Orthorhombic Y7Ni2TeSe from first principles

Y7Ni2TeSe was modelled from Y7Ni2Te2 (Imm2; itself a constructed crystal) by replacing 50% of the Te by Se in an ordered pattern.

Method
Structure relaxed by r2SCAN in our DFT code. Relaxed separately: the hybrid HSE06 (our DFT code), PBEsol (our DFT code) and the machine-learned potential PET-OMat-S.

Computing times, on virtual CPUs of a shared AMD EPYC server
Method | k-points | One run
r2SCAN (our DFT code) | 8×8×8 | 2.3 min on 2 CPUs
r2SCAN (VASP) | 8×8×8 | not given
PBEsol (our DFT code) | 8×8×8 | 3.4 min on 1 CPU
r2SCAN+rVV10 (our DFT code) | 8×8×8 | 2.6 min on 6 CPUs
HISS (our DFT code) | 8×8×8 | 2 min on 16 CPUs
HSE06 (our DFT code) | 8×8×8 | 2 min on 16 CPUs
PET-OMat-S | n/a | under 1 s on 1 CPU
One run is the wall time to compute the 11-atom cell from scratch, at fixed geometry with those k-points, plus any analysis of its bands, orbitals and charges, which differs between methods.

The properties listed below are for a state with no moment on Ni. HSE06 tends to make a metal's bands too wide and its moments too large, so a GGA is often nearer to measurement. The density of states is a broadened average over interpolated bands, and can be 20% or more from the value at the Fermi level itself. The k-mesh alone can make changes of about 3% in the density of states, so its trend here is hardly resolved.

Structure
data_Y7Ni2TeSe
_symmetry_space_group_name_H-M 'Imm2'
_symmetry_Int_Tables_number 44
_cell_length_a 3.859
_cell_length_b 15.368
_cell_length_c 9.51
_cell_angle_alpha 90
_cell_angle_beta 90
_cell_angle_gamma 90
loop_
_atom_site_label
_atom_site_fract_x
_atom_site_fract_y
_atom_site_fract_z
Ni1 0 0.2368 0.9222
Y1 0 0 0.0007
Y2 0 0.1291 0.4208
Y3 0 0.3121 0.6192
Y4 0 0.3631 0.2663
Se1 0 0 0.6645
Te1 0.5 0 0.2625

Properties
Property | r2SCAN | HSE06 | PBEsol | PET-OMat-S
Formation energy (eV/atom) | −0.826 | −0.838 | −0.768 | −0.751
Volume per atom (Å³) | 25.64 | 25.64 | 24.49 | 25.48
Bulk modulus (GPa) | n/a | n/a | n/a | 60
Density of states within 0.4 eV of E_F (states/eV per atom) | 0.83 | 0.64 | 0.92 | n/a

It has no band gap in r2SCAN. It has none in HISS or HSE06 either.

Stability
At 0 K, PET-OMat-S finds no imaginary vibration in a supercell of 44 atoms.